Relaxed structures: I41/a BaAu2O4(112) on F-43m ZnS(110)

1 cell of BaAu2O4(112) on 3 of ZnS(110), with [11-1] along [1-1-2]; the film is strained by +2.4% and −4.1% in the plane and +1.7% along its normal. The learned potential PET-MAD placed the film on the substrate, for up to three pairs of terminations. DFT then relaxed up to 6 Å on each side of the interface, with the rest of the substrate held and the rest of the film rigid, and the same atoms of each slab alone.

The strained slab of I41/a BaAu2O4(112) alone (24 Au, 12 Ba and 48 O atoms), relaxed in r2SCAN+rVV10:
84
Lattice="3.7975 5.3705 0 -7.595 5.3705 0 0 0 34.56" pbc="T T F"
O -4.24 8.53 6.986
Au -2.333 8.547 7.45
O -0.503 4.886 7.656
O -3.377 5.099 7.964
Ba 2.022 5.312 8.522
Ba -5.391 6.78 8.634
Au -3.705 3.311 8.687
Au -1.717 5.942 8.662
O -0.402 2.121 8.91
O -2.906 9.794 8.865
O -0.142 6.852 9.445
O -2.987 7.027 9.87
Au -0.475 3.328 10.433
O 1.547 3.307 10.416
O -2.432 3.559 10.425
Au -2.428 8.842 10.538
O -5.632 5.277 11.102
O 2.827 5.424 11.345
Au 2.517 3.625 12.142
O -0.54 4.562 12.051
Ba -3.166 5.57 12.137
Ba 0.656 6.949 12.116
Au 0.626 0.935 12.157
O -1.958 7.987 12.261
O -5.365 7.183 12.935
O -0.689 1.937 13.279
O -3.898 3.591 13.888
Au -0.202 3.782 13.873
Au -2.102 9.161 13.873
O -4.103 9.345 13.865
O 0.281 5.63 14.469
O -2.641 5.756 14.812
O -6.03 4.913 15.531
Au -2.932 3.949 15.606
Ba 2.731 5.961 15.612
Au -1.038 6.636 15.602
Ba -4.807 7.314 15.597
O 0.162 2.987 15.681
O 0.565 7.513 16.396
O -2.354 7.638 16.741
O 2.032 3.922 17.349
Au -5.665 4.112 17.335
Au 0.03 4.12 17.334
O -1.97 4.304 17.326
O -5.181 5.961 17.93
O -0.509 0.716 18.274
O -0.1 5.243 18.993
Au 1.094 1.596 19.064
Ba -2.675 2.274 19.059
Au 2.998 4.28 19.067
Ba -2.732 6.291 19.073
O -1.503 8.688 19.142
O -4.898 7.843 19.858
O -0.222 2.598 20.202
O -3.43 4.252 20.811
Au 0.265 4.443 20.796
Au -5.432 4.451 20.795
O -3.635 10.005 20.788
O 0.749 6.291 21.392
O -2.174 6.417 21.735
Ba -0.549 1.264 22.538
Au -2.467 4.604 22.535
O -5.584 5.556 22.465
Au -0.557 7.289 22.547
Ba -4.296 7.97 22.547
O 0.634 3.661 22.6
O -2.731 2.786 23.321
O -1.825 8.259 23.757
O 2.477 4.65 24.172
Au 0.49 4.894 24.174
O -1.514 4.958 24.25
Au -5.055 4.754 24.254
O -4.59 6.614 24.813
O 0.143 1.186 25.274
O 0.391 6.115 25.807
Ba -1.929 2.773 26.026
O -4.504 3.937 26.032
Au -4.082 10.078 25.97
Ba -2.259 6.886 26.092
Au -5.87 7.326 26.212
O -3.612 4.689 26.788
O -4.298 8.348 26.924
Au 0.537 4.543 27.055
O 0.503 2.66 27.634
